Relaxed structures from a DFT study of the Si vacancy at the Si core of the basal 90° Shockley partial in SiC (P63mc)

They can include metastable forms and reference structures, such as a clean host or a free molecule. Learned potentials proposed many of the starting structures, and made any amorphous part.

The defect in the dipole's cell (C448Si447, charge -1, net moment 1 μB), relaxed in r2SCAN:
895
Lattice="19.5304 -20.1947 -1.4829 17.7455 20.1947 1.5496 0 0 12.3107" pbc="T T T"
C 7.007 -2.98 -0.083
Si 5.328 -2.255 -0.1
C 19.099 -17.967 -0.027
Si 20.895 -17.345 -0.029
C 20.982 -15.45 -0.006
C 15.696 -15.402 -0.01
Si 17.463 -14.791 -0.005
Si 22.773 -14.828 0
C 17.501 -12.9 0.015
C 22.813 -12.923 0.025
Si 15.732 -12.28 0.013
Si 21.04 -12.286 0.023
Si 26.387 -12.316 0.05
C 10.428 -10.42 0.018
C 15.734 -10.398 0.03
C 21.051 -10.391 0.041
Si 13.961 -9.782 0.03
Si 19.271 -9.759 0.041
C 8.646 -7.954 0.004
C 13.94 -7.901 0.049
Si 10.419 -7.36 0.035
C 31.791 -5.299 0.044
Si 6.931 -4.854 -0.032
C 33.694 -2.787 0.017
Si 31.904 -2.116 0.034
C 26.397 -10.4 0.056
Si 24.617 -9.748 0.052
C 19.25 -7.862 0.059
C 24.613 -7.833 0.067
C 29.967 -7.826 0.062
Si 15.696 -7.259 0.059
Si 21.022 -7.229 0.065
Si 26.397 -7.176 0.073
C 10.411 -5.51 0.061
C 15.645 -5.375 0.083
C 20.969 -5.338 0.085
C 26.379 -5.259 0.086
Si 12.138 -4.821 0.083
Si 17.394 -4.727 0.088
Si 22.741 -4.691 0.092
Si 28.173 -4.563 0.066
C 12.083 -2.935 0.131
C 17.281 -2.834 0.11
C 22.63 -2.798 0.117
C 28.147 -2.592 0.06
Si 15.486 -2.22 0.122
Si 20.806 -2.187 0.112
Si 26.245 -2.068 0.119
C 15.263 -0.334 0.149
C 20.6 -0.303 0.128
Si 18.79 0.322 0.123
Si 10.319 -2.409 0.157
C 25.93 -0.204 0.218
Si 13.434 0.277 0.197
Si 24.11 0.374 0.157
C 9.898 -0.575 0.454
C 8.307 -0.56 1.104
Si 7.887 -2.393 1.443
C 2.924 -0.318 1.419
Si 4.753 0.292 1.371
C 4.935 2.182 1.434
Si 6.776 2.766 1.442
Si 18.241 -17.329 1.515
C 23.655 -15.472 1.535
C 18.329 -15.436 1.531
Si 14.829 -14.773 1.531
Si 20.108 -14.811 1.536
Si 13.088 -12.279 1.547
Si 7.765 -7.353 1.536
C 7.777 -5.496 1.521
C 4.43 -2.875 1.451
Si 2.704 -2.213 1.457
Si 34.649 -2.177 1.544
C 34.866 -0.284 1.507
Si 36.668 0.336 1.511
C 31.609 2.355 1.509
Si 28.192 2.92 1.495
Si 33.364 2.913 1.523
C 6.819 4.674 1.497
C 28.192 4.811 1.505
Si 29.942 5.429 1.533
C 15.795 12.314 1.539
C 21.097 12.284 1.536
Si 17.578 12.936 1.534
Si 22.869 12.885 1.536
Si 12.23 12.988 1.54
C 17.635 14.829 1.514
C 22.904 14.763 1.514
Si 14.073 15.505 1.52
Si 19.426 15.454 1.507
C 19.543 17.352 1.476
Si 17.796 17.999 1.482
C 14.857 -12.889 1.551
C 20.151 -12.911 1.558
C 25.487 -12.948 1.581
Si 18.382 -12.28 1.558
Si 23.711 -12.297 1.57
C 13.086 -10.408 1.564
C 18.388 -10.391 1.576
C 23.723 -10.393 1.586
Si 11.312 -9.811 1.561
Si 16.612 -9.765 1.574
Si 21.941 -9.755 1.585
Si 27.289 -9.75 1.599
C 11.301 -7.947 1.574
C 16.588 -7.875 1.594
C 21.926 -7.851 1.602
C 27.291 -7.827 1.607
Si 13.053 -7.3 1.59
Si 18.352 -7.242 1.601
Si 23.705 -7.21 1.608
Si 29.074 -7.172 1.601
C 13.018 -5.425 1.618
C 18.296 -5.354 1.623
C 23.664 -5.312 1.626
C 29.08 -5.248 1.601
Si 9.54 -4.92 1.601
Si 14.752 -4.753 1.627
Si 20.056 -4.713 1.628
Si 25.448 -4.647 1.632
Si 30.901 -4.638 1.589
C 19.94 -2.821 1.647
C 30.96 -2.736 1.576
Si 18.134 -2.202 1.65
Si 31.353 0.509 1.578
C 15.946 2.201 1.647
C 21.267 2.227 1.633
C 26.449 2.36 1.605
Si 12.308 2.768 1.648
Si 17.711 2.836 1.634
Si 23.008 2.872 1.627
C 12.239 4.671 1.605
C 17.619 4.725 1.606
C 22.929 4.758 1.597
Si 8.626 5.286 1.564
Si 14.023 5.331 1.603
Si 19.385 5.363 1.599
Si 24.672 5.428 1.584
C 8.635 7.217 1.559
C 13.992 7.239 1.58
C 19.34 7.257 1.578
C 24.644 7.299 1.569
C 29.952 7.308 1.554
Si 12.204 7.865 1.573
Si 17.56 7.88 1.577
Si 22.872 7.892 1.572
Si 28.181 7.912 1.554
C 12.204 9.778 1.557
C 17.548 9.772 1.559
C 22.856 9.765 1.559
Si 10.427 10.44 1.551
Si 15.774 10.411 1.556
Si 21.088 10.396 1.555
Si 26.398 10.375 1.561
C 9.555 -3.089 1.667
C 14.653 -2.86 1.659
C 25.365 -2.742 1.661
Si 12.869 -2.262 1.68
Si 23.51 -2.159 1.658
Si 29.104 -2.032 1.666
C 17.934 -0.317 1.662
C 23.282 -0.279 1.691
Si 16.118 0.308 1.678
Si 21.463 0.337 1.665
C 10.512 2.083 1.651
C 12.582 -0.378 1.763
Si 26.804 0.516 1.752
Si 10.707 0.184 1.893
Si 29.151 0.285 2.476
Si 7.489 0.205 2.752
C 5.614 -0.361 2.881
Si 20.897 -17.345 3.05
Si 6.931 -4.854 3.046
C 7.007 -2.98 2.995
Si 5.327 -2.254 2.978
C 32.279 -0.257 3.029
Si 2.064 0.321 2.967
Si 34.042 0.355 3.049
C 7.684 2.103 2.971
C 2.237 2.213 2.988
C 29.021 2.34 3.018
Si 4.051 2.825 2.982
Si 5.928 5.331 3.038
C 20.283 14.809 3.049
Si 22.064 15.422 3.044
Si 16.765 15.471 3.05
C 16.88 17.368 3.025
C 19.103 -17.967 3.052
C 20.983 -15.45 3.072
C 15.689 -15.421 3.066
Si 17.46 -14.8 3.072
Si 22.774 -14.828 3.078
C 17.499 -12.905 3.092
C 22.814 -12.923 3.104
Si 15.735 -12.275 3.092
Si 21.04 -12.286 3.101
Si 26.387 -12.317 3.128
C 10.427 -10.419 3.094
C 15.736 -10.394 3.11
C 21.051 -10.391 3.119
C 26.396 -10.401 3.134
Si 13.961 -9.781 3.107
Si 19.271 -9.759 3.119
Si 24.615 -9.753 3.13
C 8.646 -7.953 3.081
C 13.94 -7.901 3.126
C 19.25 -7.862 3.138
C 24.607 -7.842 3.145
C 29.969 -7.833 3.14
Si 10.419 -7.359 3.113
Si 15.696 -7.259 3.136
Si 21.022 -7.23 3.144
Si 26.389 -7.191 3.148
C 10.411 -5.509 3.139
C 31.804 -5.318 3.119
C 33.728 -2.809 3.09
Si 31.956 -2.137 3.081
C 34.208 2.248 3.057
Si 9.545 2.691 3.141
Si 25.602 2.95 3.143
Si 30.742 2.953 3.052
C 9.528 4.624 3.121
C 14.939 4.709 3.147
C 20.282 4.736 3.141
C 25.556 4.819 3.114
C 30.812 4.829 3.075
Si 11.322 5.295 3.135
Si 16.714 5.353 3.141
Si 22.038 5.378 3.132
Si 27.317 5.434 3.064
C 11.31 7.218 3.114
C 16.672 7.252 3.119
C 21.997 7.266 3.113
C 27.3 7.308 3.084
Si 9.53 7.864 3.099
Si 14.885 7.874 3.116
Si 20.222 7.882 3.114
Si 25.526 7.903 3.101
C 9.535 9.785 3.089
C 14.88 9.774 3.097
C 20.206 9.767 3.097
C 25.513 9.768 3.1
Si 13.101 10.42 3.093
Si 18.436 10.405 3.094
Si 23.739 10.382 3.095
C 13.12 12.333 3.078
C 18.453 12.301 3.075
C 23.738 12.257 3.079
Si 20.23 12.919 3.071
Si 14.911 12.952 3.074
C 14.963 14.849 3.055
C 15.645 -5.375 3.161
C 20.969 -5.339 3.163
C 26.365 -5.287 3.164
Si 12.138 -4.821 3.161
Si 17.394 -4.727 3.165
Si 22.74 -4.692 3.169
Si 28.16 -4.622 3.155
C 12.083 -2.935 3.209
C 17.281 -2.835 3.187
C 22.63 -2.799 3.191
C 28.12 -2.725 3.176
Si 10.319 -2.409 3.235
Si 15.486 -2.22 3.199
Si 20.807 -2.188 3.187
Si 26.258 -2.097 3.214
C 15.264 -0.334 3.226
C 20.606 -0.304 3.198
Si 18.793 0.322 3.196
Si 24.144 0.37 3.23
C 13.25 2.169 3.199
C 18.618 2.214 3.175
C 23.892 2.255 3.167
Si 15.026 2.817 3.181
Si 20.372 2.848 3.167
C 25.995 -0.212 3.304
Si 13.434 0.277 3.274
C 9.898 -0.575 3.532
C 8.307 -0.56 4.181
C 29.655 -0.245 4.325
Si 4.752 0.292 4.449
C 4.43 -2.875 4.529
Si 7.887 -2.393 4.521
Si 2.704 -2.213 4.536
C 2.922 -0.318 4.499
Si 31.415 0.374 4.528
C 4.935 2.182 4.513
Si 6.775 2.766 4.52
Si 28.194 2.988 4.546
C 17.998 19.894 4.532
Si 18.24 -17.332 4.592
C 23.655 -15.473 4.614
C 18.327 -15.439 4.609
Si 14.831 -14.776 4.606
Si 20.107 -14.812 4.614
C 14.857 -12.891 4.627
C 20.15 -12.912 4.636
Si 13.09 -12.272 4.625
Si 18.381 -12.282 4.635
Si 23.71 -12.297 4.649
C 13.087 -10.404 4.642
Si 11.311 -9.81 4.637
Si 7.764 -7.352 4.614
C 7.777 -5.496 4.599
C 31.002 -2.78 4.636
Si 34.661 -2.182 4.62
Si 29.21 -2.079 4.601
C 34.888 -0.288 4.593
Si 36.68 0.335 4.595
C 31.589 2.273 4.577
Si 33.355 2.882 4.595
C 6.819 4.674 4.575
C 28.183 4.857 4.602
Si 8.626 5.285 4.642
Si 29.945 5.449 4.611
C 8.635 7.216 4.637
C 24.646 7.297 4.642
C 29.953 7.322 4.635
Si 22.873 7.891 4.647
Si 28.179 7.913 4.629
C 12.206 9.776 4.634
C 17.549 9.772 4.636
C 22.856 9.765 4.636
Si 10.427 10.436 4.628
Si 15.774 10.41 4.633
Si 21.088 10.396 4.632
Si 26.397 10.377 4.638
C 15.794 12.313 4.615
C 21.096 12.284 4.614
Si 17.578 12.934 4.611
Si 22.868 12.886 4.613
Si 12.234 12.977 4.616
C 17.636 14.827 4.591
C 22.904 14.763 4.591
Si 14.087 15.491 4.595
Si 19.426 15.453 4.584
C 19.546 17.351 4.553
Si 17.799 17.998 4.558
C 25.487 -12.948 4.659
C 18.388 -10.393 4.654
C 23.723 -10.393 4.666
Si 16.612 -9.764 4.653
Si 21.941 -9.755 4.663
Si 27.289 -9.751 4.678
C 11.3 -7.947 4.651
C 16.588 -7.874 4.673
C 21.925 -7.852 4.68
C 27.292 -7.828 4.686
Si 13.053 -7.3 4.668
Si 18.352 -7.242 4.679
Si 23.704 -7.211 4.686
Si 29.079 -7.183 4.684
C 13.018 -5.425 4.696
C 18.296 -5.354 4.7
C 23.662 -5.313 4.705
C 29.094 -5.268 4.683
Si 9.54 -4.92 4.679
Si 14.753 -4.753 4.704
Si 20.057 -4.712 4.705
Si 30.922 -4.671 4.661
Si 25.444 -4.649 4.708
C 9.555 -3.089 4.745
C 14.653 -2.86 4.736
C 19.942 -2.819 4.724
C 25.35 -2.747 4.741
Si 18.134 -2.202 4.727
Si 23.503 -2.158 4.734
C 17.937 -0.316 4.738
Si 21.46 0.338 4.734
C 10.512 2.083 4.728
C 15.946 2.201 4.724
C 21.266 2.228 4.708
C 26.445 2.387 4.693
Si 12.308 2.768 4.726
Si 17.712 2.835 4.71
Si 23.008 2.871 4.7
C 12.239 4.67 4.683
C 17.62 4.725 4.683
C 22.93 4.757 4.671
Si 14.024 5.331 4.68
Si 19.385 5.363 4.676
Si 24.675 5.424 4.652
C 13.993 7.238 4.658
C 19.341 7.257 4.655
Si 12.204 7.864 4.651
Si 17.56 7.88 4.654
Si 12.869 -2.262 4.758
C 12.582 -0.378 4.84
C 23.275 -0.278 4.756
Si 16.12 0.308 4.755
Si 26.682 0.546 4.919
Si 10.707 0.184 4.971
Si 7.488 0.205 5.83
Si 28.859 0.543 5.815
C 5.614 -0.361 5.96
Si 2.063 0.321 6.05
C 7.684 2.103 6.049
C 19.096 -17.968 6.131
Si 20.894 -17.346 6.128
C 15.688 -15.422 6.143
Si 6.931 -4.854 6.123
C 7.007 -2.98 6.073
Si 5.327 -2.255 6.056
C 32.242 -0.266 6.089
Si 34.03 0.35 6.121
C 2.237 2.213 6.068
C 34.205 2.242 6.134
C 29.02 2.391 6.089
Si 4.051 2.825 6.06
Si 30.769 2.942 6.114
C 30.814 4.819 6.146
Si 5.928 5.331 6.116
Si 27.305 5.462 6.143
Si 20.229 12.919 6.149
C 14.968 14.842 6.136
C 20.283 14.809 6.128
Si 22.064 15.422 6.122
Si 16.769 15.468 6.128
C 16.889 17.364 6.105
C 20.98 -15.452 6.15
Si 17.459 -14.801 6.15
Si 22.773 -14.828 6.156
C 17.498 -12.906 6.17
C 22.813 -12.923 6.182
Si 15.735 -12.276 6.169
Si 21.039 -12.287 6.18
Si 26.387 -12.316 6.206
C 10.427 -10.416 6.173
C 15.735 -10.395 6.188
C 21.051 -10.391 6.198
C 26.397 -10.4 6.213
Si 13.961 -9.78 6.186
Si 19.271 -9.759 6.197
Si 24.618 -9.749 6.208
C 8.646 -7.952 6.159
C 13.94 -7.9 6.205
C 19.25 -7.862 6.216
C 24.613 -7.833 6.222
C 29.971 -7.835 6.224
Si 10.419 -7.36 6.191
Si 15.696 -7.259 6.214
Si 21.022 -7.229 6.221
Si 26.397 -7.179 6.226
C 10.411 -5.509 6.216
C 15.645 -5.375 6.239
C 20.969 -5.338 6.241
C 26.38 -5.259 6.24
C 31.809 -5.323 6.204
Si 12.138 -4.821 6.239
Si 17.394 -4.727 6.243
Si 22.74 -4.69 6.247
Si 28.179 -4.582 6.208
C 33.73 -2.812 6.167
C 28.17 -2.614 6.187
Si 31.96 -2.152 6.156
C 23.878 2.259 6.247
Si 9.545 2.691 6.219
Si 20.371 2.848 6.243
Si 25.582 2.972 6.221
C 9.528 4.624 6.199
C 14.939 4.709 6.225
C 20.282 4.736 6.217
C 25.548 4.834 6.194
Si 11.322 5.295 6.213
Si 16.714 5.352 6.218
Si 22.038 5.379 6.207
C 11.311 7.218 6.192
C 16.673 7.251 6.197
C 21.998 7.266 6.19
C 27.294 7.326 6.166
Si 9.53 7.864 6.177
Si 14.886 7.873 6.194
Si 20.222 7.882 6.191
Si 25.521 7.91 6.178
C 9.536 9.784 6.168
C 14.881 9.773 6.176
C 20.206 9.768 6.175
C 25.509 9.773 6.177
Si 13.102 10.418 6.171
Si 18.436 10.405 6.172
Si 23.737 10.384 6.172
C 13.122 12.328 6.158
C 18.453 12.301 6.153
C 23.736 12.259 6.157
Si 14.913 12.947 6.153
C 12.083 -2.935 6.287
C 17.282 -2.834 6.265
C 22.628 -2.796 6.271
Si 10.319 -2.409 6.312
Si 15.486 -2.22 6.276
Si 20.806 -2.186 6.265
Si 26.236 -2.076 6.281
C 15.264 -0.334 6.303
C 20.607 -0.302 6.275
Si 18.792 0.323 6.273
Si 24.08 0.369 6.322
C 13.251 2.169 6.277
C 18.616 2.214 6.252
Si 15.027 2.817 6.258
C 25.869 -0.218 6.413
Si 13.434 0.277 6.352
C 9.898 -0.575 6.609
C 8.308 -0.56 7.259
C 29.625 -0.203 7.433
Si 4.752 0.292 7.529
C 4.43 -2.875 7.608
Si 7.887 -2.393 7.598
Si 2.703 -2.213 7.615
C 2.922 -0.318 7.58
Si 31.4 0.386 7.6
C 4.935 2.182 7.591
Si 6.775 2.766 7.598
Si 28.171 3.025 7.635
C 19.546 17.351 7.634
Si 17.799 17.997 7.639
C 17.997 19.894 7.62
Si 18.233 -17.333 7.671
C 23.654 -15.473 7.691
C 18.323 -15.44 7.688
Si 14.83 -14.776 7.683
Si 20.105 -14.813 7.692
C 14.856 -12.892 7.704
C 20.149 -12.913 7.714
C 25.487 -12.948 7.737
Si 13.089 -12.275 7.703
Si 18.38 -12.283 7.714
Si 23.71 -12.296 7.726
C 13.087 -10.406 7.72
C 18.387 -10.393 7.732
C 23.724 -10.391 7.742
Si 11.311 -9.81 7.717
Si 16.611 -9.766 7.732
Si 21.941 -9.754 7.74
C 11.3 -7.947 7.73
Si 7.765 -7.353 7.692
Si 13.053 -7.3 7.746
C 7.777 -5.496 7.677
Si 30.917 -4.657 7.737
C 30.991 -2.761 7.71
Si 34.65 -2.181 7.703
Si 29.205 -2.049 7.677
C 34.852 -0.287 7.68
Si 36.662 0.335 7.677
C 31.588 2.276 7.652
Si 33.356 2.882 7.672
C 6.819 4.674 7.653
C 22.925 4.762 7.75
C 28.18 4.874 7.674
Si 8.626 5.285 7.72
Si 24.667 5.435 7.73
Si 29.948 5.451 7.685
C 8.635 7.216 7.715
C 13.993 7.238 7.736
C 19.341 7.257 7.733
C 24.643 7.305 7.72
C 29.954 7.322 7.71
Si 12.205 7.864 7.729
Si 17.56 7.88 7.732
Si 22.87 7.894 7.725
Si 28.179 7.918 7.708
C 12.206 9.776 7.714
C 17.549 9.772 7.714
C 22.854 9.767 7.714
Si 10.428 10.435 7.709
Si 15.774 10.41 7.712
Si 21.087 10.397 7.71
Si 26.396 10.378 7.716
C 15.794 12.312 7.696
C 21.095 12.285 7.692
Si 17.578 12.934 7.69
Si 22.868 12.886 7.691
Si 12.238 12.973 7.698
C 17.636 14.827 7.671
C 22.904 14.764 7.669
Si 14.091 15.487 7.674
Si 19.426 15.453 7.663
Si 27.289 -9.747 7.755
C 16.587 -7.875 7.751
C 21.927 -7.85 7.757
C 27.293 -7.821 7.763
Si 18.352 -7.242 7.757
Si 23.707 -7.207 7.763
Si 29.076 -7.169 7.758
C 13.018 -5.425 7.773
C 18.296 -5.354 7.778
C 23.666 -5.308 7.782
C 29.088 -5.236 7.753
Si 9.54 -4.92 7.757
Si 14.753 -4.753 7.782
Si 20.056 -4.712 7.783
Si 25.449 -4.639 7.789
C 9.555 -3.089 7.822
C 14.654 -2.859 7.814
C 19.94 -2.818 7.802
C 25.358 -2.738 7.821
Si 12.869 -2.262 7.835
Si 18.134 -2.201 7.804
Si 23.499 -2.154 7.815
C 17.936 -0.315 7.815
Si 16.119 0.308 7.832
Si 21.444 0.339 7.823
C 10.512 2.083 7.806
C 15.946 2.201 7.802
C 21.258 2.229 7.787
C 26.432 2.403 7.765
Si 12.308 2.768 7.803
Si 17.711 2.836 7.788
Si 22.997 2.876 7.779
C 12.239 4.671 7.761
C 17.62 4.725 7.761
Si 14.024 5.331 7.758
Si 19.386 5.363 7.754
C 12.582 -0.378 7.918
C 23.248 -0.275 7.856
Si 10.708 0.184 8.048
Si 26.638 0.558 7.99
Si 7.489 0.205 8.907
Si 28.826 0.572 8.91
C 5.616 -0.361 9.037
Si 5.328 -2.255 9.134
Si 2.057 0.321 9.128
C 7.684 2.103 9.127
C 2.234 2.212 9.146
C 29.01 2.414 9.149
Si 4.05 2.824 9.138
C 19.092 -17.968 9.209
Si 20.892 -17.346 9.206
C 20.98 -15.452 9.227
C 15.683 -15.423 9.221
Si 17.456 -14.801 9.23
Si 22.772 -14.828 9.234
C 17.496 -12.907 9.249
Si 15.731 -12.281 9.249
C 8.646 -7.953 9.236
Si 6.931 -4.854 9.201
C 7.007 -2.98 9.151
C 33.71 -2.801 9.249
Si 31.934 -2.139 9.245
C 32.164 -0.254 9.197
Si 33.987 0.354 9.215
C 34.194 2.242 9.215
Si 30.766 2.949 9.189
C 30.812 4.821 9.221
Si 5.928 5.331 9.194
Si 27.302 5.464 9.226
C 27.296 7.326 9.246
C 9.535 9.785 9.247
C 13.122 12.331 9.241
C 18.453 12.302 9.232
C 23.736 12.259 9.234
Si 14.913 12.949 9.233
Si 20.229 12.92 9.228
C 14.967 14.845 9.218
C 20.282 14.809 9.206
Si 22.064 15.422 9.2
Si 16.767 15.47 9.208
C 16.881 17.367 9.185
C 22.813 -12.923 9.259
Si 21.04 -12.286 9.257
Si 26.387 -12.315 9.283
C 10.427 -10.419 9.252
C 15.734 -10.398 9.266
C 21.051 -10.391 9.274
C 26.397 -10.398 9.29
Si 13.961 -9.782 9.264
Si 19.272 -9.759 9.274
Si 24.618 -9.747 9.285
C 13.94 -7.901 9.283
C 19.25 -7.862 9.292
C 24.614 -7.83 9.3
C 29.968 -7.824 9.298
Si 10.419 -7.36 9.269
Si 15.696 -7.259 9.292
Si 21.023 -7.229 9.299
Si 26.399 -7.173 9.304
C 10.411 -5.509 9.294
C 15.645 -5.375 9.316
C 20.969 -5.337 9.318
C 26.383 -5.253 9.318
C 31.799 -5.304 9.285
Si 12.138 -4.821 9.316
Si 17.394 -4.727 9.321
Si 22.741 -4.69 9.325
Si 28.178 -4.562 9.292
C 17.282 -2.834 9.343
C 22.627 -2.797 9.349
C 28.168 -2.584 9.271
Si 20.803 -2.186 9.344
C 18.615 2.215 9.331
C 23.87 2.265 9.323
Si 9.546 2.691 9.297
Si 15.027 2.817 9.337
Si 20.369 2.85 9.324
Si 25.566 2.987 9.298
C 9.529 4.624 9.277
C 14.94 4.709 9.303
C 20.281 4.737 9.297
C 25.543 4.845 9.269
Si 11.322 5.296 9.291
Si 16.715 5.352 9.296
Si 22.037 5.381 9.288
C 11.311 7.219 9.27
C 16.673 7.252 9.274
C 21.997 7.268 9.269
Si 9.53 7.864 9.256
Si 14.886 7.874 9.272
Si 20.222 7.883 9.269
Si 25.521 7.91 9.258
C 14.881 9.773 9.254
C 20.206 9.768 9.253
C 25.51 9.772 9.256
Si 13.102 10.419 9.251
Si 18.436 10.405 9.25
Si 23.737 10.384 9.25
C 12.084 -2.935 9.364
Si 10.319 -2.409 9.39
Si 15.486 -2.219 9.354
Si 26.237 -2.06 9.364
C 15.265 -0.334 9.381
C 20.594 -0.302 9.359
Si 13.435 0.278 9.429
Si 18.787 0.323 9.354
Si 24.081 0.377 9.411
C 13.251 2.169 9.354
C 25.891 -0.193 9.514
C 9.898 -0.575 9.687
C 8.308 -0.56 10.336
Si 4.753 0.292 10.604
Si 18.233 -17.332 10.749
C 4.43 -2.875 10.685
Si 7.888 -2.393 10.676
Si 2.704 -2.213 10.691
C 2.923 -0.318 10.653
C 29.456 -0.061 10.667
Si 31.317 0.417 10.731
C 4.935 2.182 10.668
C 31.581 2.284 10.725
Si 6.776 2.766 10.675
Si 28.161 3.013 10.708
C 6.819 4.674 10.731
C 22.904 14.763 10.747
Si 19.425 15.455 10.741
C 19.541 17.352 10.712
Si 17.793 17.999 10.719
C 17.985 19.894 10.699
C 23.655 -15.473 10.768
C 18.325 -15.438 10.765
Si 14.815 -14.794 10.763
Si 20.106 -14.812 10.769
C 14.847 -12.904 10.782
C 20.15 -12.912 10.791
C 25.487 -12.948 10.814
Si 13.086 -12.278 10.782
Si 18.382 -12.28 10.79
Si 23.711 -12.296 10.803
C 13.086 -10.409 10.798
C 18.388 -10.391 10.808
C 23.724 -10.39 10.819
Si 11.311 -9.811 10.795
Si 16.612 -9.765 10.808
Si 21.941 -9.754 10.818
Si 27.289 -9.746 10.833
C 11.301 -7.947 10.807
C 16.588 -7.875 10.828
C 21.927 -7.85 10.835
C 27.293 -7.819 10.84
Si 7.765 -7.353 10.77
Si 13.053 -7.3 10.823
Si 18.352 -7.242 10.834
Si 23.707 -7.207 10.841
Si 29.075 -7.163 10.836
C 7.777 -5.496 10.754
C 29.082 -5.229 10.832
Si 9.54 -4.92 10.834
Si 30.899 -4.63 10.818
C 30.951 -2.712 10.797
Si 34.636 -2.175 10.785
Si 29.147 -1.991 10.816
C 34.826 -0.281 10.763
Si 36.65 0.337 10.756
C 26.41 2.436 10.836
Si 33.35 2.885 10.754
C 12.239 4.671 10.839
C 17.62 4.725 10.84
C 22.926 4.762 10.83
C 28.18 4.865 10.756
Si 8.626 5.286 10.797
Si 14.024 5.331 10.836
Si 19.386 5.364 10.833
Si 24.67 5.431 10.816
Si 29.944 5.443 10.764
C 8.635 7.217 10.793
C 13.992 7.239 10.813
C 19.341 7.258 10.812
C 24.644 7.302 10.801
C 29.954 7.316 10.788
Si 12.204 7.865 10.807
Si 17.56 7.88 10.81
Si 22.871 7.893 10.805
Si 28.179 7.914 10.789
C 12.204 9.779 10.792
C 17.548 9.772 10.792
C 22.855 9.766 10.792
Si 10.427 10.441 10.785
Si 15.774 10.411 10.79
Si 21.088 10.397 10.788
Si 26.397 10.377 10.794
C 15.794 12.314 10.775
C 21.096 12.284 10.77
Si 17.578 12.936 10.769
Si 22.868 12.886 10.769
Si 12.234 12.985 10.778
C 17.635 14.829 10.75
Si 14.083 15.495 10.754
C 13.018 -5.425 10.851
C 18.296 -5.354 10.856
C 23.666 -5.309 10.859
Si 14.752 -4.753 10.86
Si 20.057 -4.712 10.861
Si 25.448 -4.64 10.866
C 9.556 -3.089 10.9
C 14.653 -2.859 10.891
C 19.941 -2.819 10.881
C 25.356 -2.742 10.893
Si 12.869 -2.262 10.913
Si 18.134 -2.201 10.883
Si 23.5 -2.154 10.891
C 17.934 -0.316 10.896
C 23.244 -0.275 10.933
Si 16.118 0.308 10.912
Si 21.443 0.338 10.901
C 10.513 2.083 10.884
C 15.946 2.201 10.88
C 21.26 2.229 10.867
Si 12.308 2.768 10.881
Si 17.711 2.836 10.867
Si 23 2.877 10.861
C 12.582 -0.378 10.996
Si 10.708 0.184 11.126
Si 26.707 0.622 11.069
C 28.565 0.801 11.536
Si 7.489 0.205 11.984
C 5.616 -0.361 12.114
Si 2.061 0.321 12.2
C 7.684 2.103 12.204
C 2.236 2.213 12.221
C 28.973 2.186 12.166
Si 4.051 2.825 12.215
C 32.112 -0.224 12.309
Si 33.966 0.364 12.305
C 34.193 2.25 12.295
Si 30.733 2.887 12.262
C 30.784 4.782 12.297
Si 5.928 5.331 12.271
Si 27.309 5.449 12.312
C 11.31 7.219 12.347
C 21.997 7.267 12.347
C 27.297 7.317 12.325
Si 9.529 7.865 12.332
Si 14.885 7.874 12.349
Si 20.222 7.883 12.347
Si 25.523 7.906 12.338
C 9.535 9.787 12.323
C 14.88 9.774 12.331
C 20.206 9.768 12.33
C 25.511 9.77 12.334
Si 13.101 10.422 12.328
Si 18.436 10.405 12.328
Si 23.738 10.383 12.328
C 13.12 12.334 12.316
C 18.453 12.302 12.309
C 23.737 12.258 12.312
Si 20.23 12.92 12.305
Si 14.911 12.954 12.311
C 20.283 14.809 12.283
C 14.961 14.852 12.296
Si 22.064 15.422 12.277
Si 16.763 15.473 12.286
C 16.872 17.372 12.263
C 13.25 2.169 12.432
C 18.617 2.214 12.41
C 23.882 2.262 12.402
Si 9.546 2.691 12.374
Si 15.026 2.817 12.414
Si 20.371 2.849 12.403
Si 25.584 2.978 12.392
C 9.528 4.624 12.354
C 14.939 4.709 12.38
C 20.282 4.736 12.375
C 25.549 4.838 12.357
Si 11.322 5.296 12.368
Si 16.714 5.353 12.374
Si 22.038 5.38 12.367
C 16.672 7.252 12.352
C 17.994 19.894 13.766
